Relaxed crystal structures

BiMnSe2Br (R3m), relaxed in r2SCAN+rVV10:
{"group": "R3m", "cell": {"a": 4, "c": 28.859}, "sites": [["Br", "3a", 0, 0, 0], ["Mn", "3a", 0, 0, 0.3842], ["Se", "3a", 0, 0, 0.767], ["Bi", "3a", 0, 0, 0.1719], ["Se", "3a", 0, 0, 0.5608]]}

BiMnO2Br (P4mm), relaxed in r2SCAN+rVV10:
{"group": "P4mm", "cell": {"a": 3.908, "c": 6.387}, "sites": [["O", "2c", 0.5, 0, 0], ["Mn", "1a", 0, 0, 0.1234], ["Br", "1a", 0, 0, 0.5227], ["Bi", "1b", 0.5, 0.5, 0.8238]]}

BiMnS2I (R3m), relaxed in r2SCAN+rVV10:
{"group": "R3m", "cell": {"a": 3.962, "c": 28.896}, "sites": [["I", "3a", 0, 0, 0], ["Mn", "3a", 0, 0, 0.3935], ["S", "3a", 0, 0, 0.7721], ["Bi", "3a", 0, 0, 0.1728], ["S", "3a", 0, 0, 0.5563]]}

BiMnO2Cl (Cm), relaxed in r2SCAN+rVV10:
{"group": "Cm", "cell": {"a": 7.082, "b": 3.362, "c": 8.065, "beta": 109.85}, "sites": [["Bi", "2a", 0, 0, 0], ["Mn", "2a", 0.1851, 0, 0.6232], ["O", "2a", 0.4036, 0, 0.1115], ["O", "2a", 0.7122, 0, 0.7794], ["Cl", "2a", 0.8284, 0, 0.4512]]}

BiMnSe2Br (R-3m), relaxed in r2SCAN+rVV10:
{"group": "R-3m", "cell": {"a": 4.004, "c": 57.831}, "sites": [["Mn", "3a", 0, 0, 0], ["Mn", "3b", 0, 0, 0.5], ["Se", "6c", 0, 0, 0.6916], ["Bi", "6c", 0, 0, 0.3937], ["Se", "6c", 0, 0, 0.0882], ["Br", "6c", 0, 0, 0.8084]]}

BiMnTe2I (C2/m), relaxed in r2SCAN+rVV10:
{"group": "C2/m", "cell": {"a": 14.008, "b": 4.285, "c": 10.637, "beta": 89.22}, "sites": [["Mn", "2a", 0, 0, 0], ["Mn", "2c", 0, 0, 0.5], ["Bi", "4i", 0.2832, 0, 0.1941], ["Te", "4i", 0.0716, 0, 0.7514], ["Te", "4i", 0.3653, 0, 0.9401], ["I", "4i", 0.3676, 0, 0.5695]]}
